Relaxed point defects in Nb5N6 (P63/mcm)

Each is one defect in a periodic cell, named by the atoms that it adds and removes. Nearby atoms may have rearranged, and its site needn't be the most stable one. Unless it was free, the lattice is the bulk crystal's, which may come from another functional.

Rh in place of one Nb atom (N48Nb39Rh, net moment 1.5 μB), relaxed in r2SCAN:
88
Lattice="0 0 10.4047 10.4206 0 0 -5.2103 9.0245 0" pbc="T T T"
Nb 2.422 1.612 0
Nb 8.004 1.613 0
Nb 5.213 2.941 0.002
Rh 0.003 3.01 0.002
Nb 0.003 5.804 0
Nb 5.213 6.018 0.001
Nb -2.543 7.556 0.002
Nb 2.549 7.557 0.001
N 3.413 0.004 1.266
N 8.645 0.019 1.261
N 0.928 1.509 1.347
N 6.116 1.559 1.265
N 3.482 2.965 1.261
N 8.661 2.958 1.347
N 6.022 4.511 1.264
N 0.84 4.562 1.347
N -1.698 6.045 1.261
N 3.504 6.072 1.264
N -4.306 7.472 1.264
N 0.901 7.465 1.265
Nb 6.901 0.017 2.6
Nb -0.842 1.463 2.624
Nb 4.356 1.455 2.6
Nb 1.765 3.052 2.624
Nb 6.939 3.057 2.631
Nb -0.914 4.515 2.624
Nb 4.295 4.514 2.605
Nb -3.446 5.974 2.605
Nb 1.786 6.004 2.631
Nb -0.827 7.557 2.6
Nb 4.37 7.565 2.605
Nb -3.506 8.993 2.631
N 8.643 0.002 3.94
N 0.892 1.521 3.94
N 6.085 1.54 3.94
N 3.498 2.972 3.94
N 8.69 2.984 3.942
N 0.848 4.524 3.941
N 6.029 4.521 3.94
N -1.712 6.056 3.94
N 3.509 6.06 3.94
N 0.899 7.502 3.939
N 6.102 7.473 3.94
N -1.765 9.012 3.94
Nb 2.59 1.517 5.202
Nb 7.836 1.516 5.203
Nb 0.004 3.01 5.203
Nb 5.213 2.993 5.204
Nb 0.003 5.997 5.204
Nb 5.213 6.018 5.204
Nb -2.588 7.53 5.203
Nb 2.593 7.53 5.202
N 1.784 0.002 6.466
N 4.341 1.539 6.467
N 9.534 1.521 6.465
N 1.737 2.985 6.466
N 6.928 2.972 6.467
N -0.842 4.524 6.466
N 4.397 4.521 6.467
N 1.717 6.056 6.467
N 6.918 6.06 6.467
N -0.893 7.502 6.467
N 4.324 7.473 6.467
N 1.771 9.012 6.467
Nb 3.526 0.018 7.807
Nb 0.848 1.463 7.782
Nb 6.071 1.455 7.807
Nb -1.76 3.052 7.782
Nb 3.488 3.057 7.776
Nb 0.92 4.515 7.783
Nb 6.132 4.514 7.802
Nb -1.781 6.004 7.775
Nb 3.451 5.974 7.802
Nb -4.365 7.566 7.801
Nb 0.833 7.557 7.807
Nb 3.512 8.993 7.775
N 1.781 0.019 9.146
N 7.014 0.005 9.141
N 9.499 1.51 9.06
N 4.31 1.56 9.142
N 1.765 2.959 9.06
N 6.944 2.965 9.146
N 4.405 4.511 9.143
N -0.835 4.561 9.06
N 1.703 6.045 9.146
N -3.498 6.072 9.143
N -0.895 7.465 9.141
N 4.312 7.472 9.143

Rh in place of one N atom (N47Nb40Rh), relaxed in r2SCAN:
88
Lattice="0 0 10.4047 10.4206 0 0 -5.2103 9.0245 0" pbc="T T T"
Nb 7.841 1.519 0.008
Nb 0.003 3.008 0.011
Nb 5.202 2.997 0.03
Nb -0.008 6.031 0.029
Nb 5.213 6.02 0.011
Nb 2.631 7.508 0.009
N 3.442 0.002 1.283
N 8.644 0.002 1.276
N 0.897 1.539 1.265
N 6.111 1.542 1.282
N -1.716 2.981 1.285
N 3.502 2.968 1.267
N 0.835 4.521 1.27
N 6.045 4.507 1.27
N 3.494 6.047 1.285
N -1.708 6.059 1.266
N -4.313 7.488 1.265
N 0.901 7.485 1.282
Nb 1.709 0.002 2.592
Nb 6.912 0.001 2.613
Nb -0.842 1.468 2.601
Nb 4.383 1.466 2.601
Nb 1.773 3.051 2.585
Nb 6.979 3.054 2.611
Nb -0.901 4.507 2.604
Nb 4.31 4.521 2.604
Nb -3.437 5.977 2.584
Nb 1.768 5.973 2.612
Nb -0.827 7.561 2.6
Nb 4.368 7.56 2.601
N 3.467 0.001 3.934
N 8.653 0.002 3.946
N 6.115 1.547 3.941
N 0.888 1.562 3.91
N -1.698 2.976 3.948
N 3.512 2.998 3.906
N 0.838 4.505 3.931
N 6.049 4.522 3.931
N -1.698 6.03 3.905
N 3.512 6.051 3.949
N 0.905 7.48 3.941
N 6.099 7.465 3.911
Nb 7.822 1.521 5.202
Nb 2.736 1.56 5.212
Nb 0.058 3.01 5.2
Nb 5.221 3.019 5.219
Nb 0.009 6.009 5.219
Nb 5.27 6.017 5.201
Nb -2.472 7.469 5.21
Nb 2.611 7.506 5.204
Rh 0.891 0.002 5.783
N 7.012 0.002 6.483
N 4.358 1.527 6.501
N 9.516 1.56 6.488
N 1.73 2.998 6.499
N 6.942 2.968 6.493
N -0.8 4.51 6.489
N 4.41 4.517 6.49
N -3.48 6.031 6.498
N 1.732 6.06 6.493
N -0.853 7.501 6.502
N 4.306 7.468 6.487
Nb 3.533 0.001 7.78
Nb 8.729 0.002 7.841
Nb 6.071 1.464 7.818
Nb 3.461 3.049 7.814
Nb -1.758 3.058 7.824
Nb 0.929 4.531 7.828
Nb 6.139 4.497 7.828
Nb -1.749 5.979 7.814
Nb 3.453 5.97 7.824
Nb 0.861 7.564 7.818
Nb 0.818 1.526 7.879
Nb 6.029 7.502 7.878
N 1.746 0.002 9.069
N 7 0.002 9.15
N 4.327 1.53 9.145
N -0.883 7.498 9.146
N 9.525 1.537 9.161
N 1.743 3.014 9.166
N 6.934 2.963 9.156
N -0.817 4.525 9.153
N 4.394 4.503 9.154
N -3.468 6.014 9.166
N 1.724 6.064 9.156
N 4.315 7.491 9.161
Nb 2.605 1.468 10.366
Nb -2.605 7.56 10.366
